Relaxed crystal structures

CdGe2O5 (Pbam), relaxed in r2SCAN:
{"group": "Pbam", "cell": {"a": 7.347, "b": 8.183, "c": 5.715}, "sites": [["Cd", "4g", 0.1359, 0.1609, 0], ["Ge", "4f", 0, 0.5, 0.2463], ["Ge", "4h", 0.3877, 0.3525, 0.5], ["O", "4e", 0, 0, 0.2919], ["O", "4g", 0.1549, 0.4385, 0], ["O", "4h", 0.1539, 0.4235, 0.5], ["O", "8i", 0.3877, 0.2049, 0.2601]]}
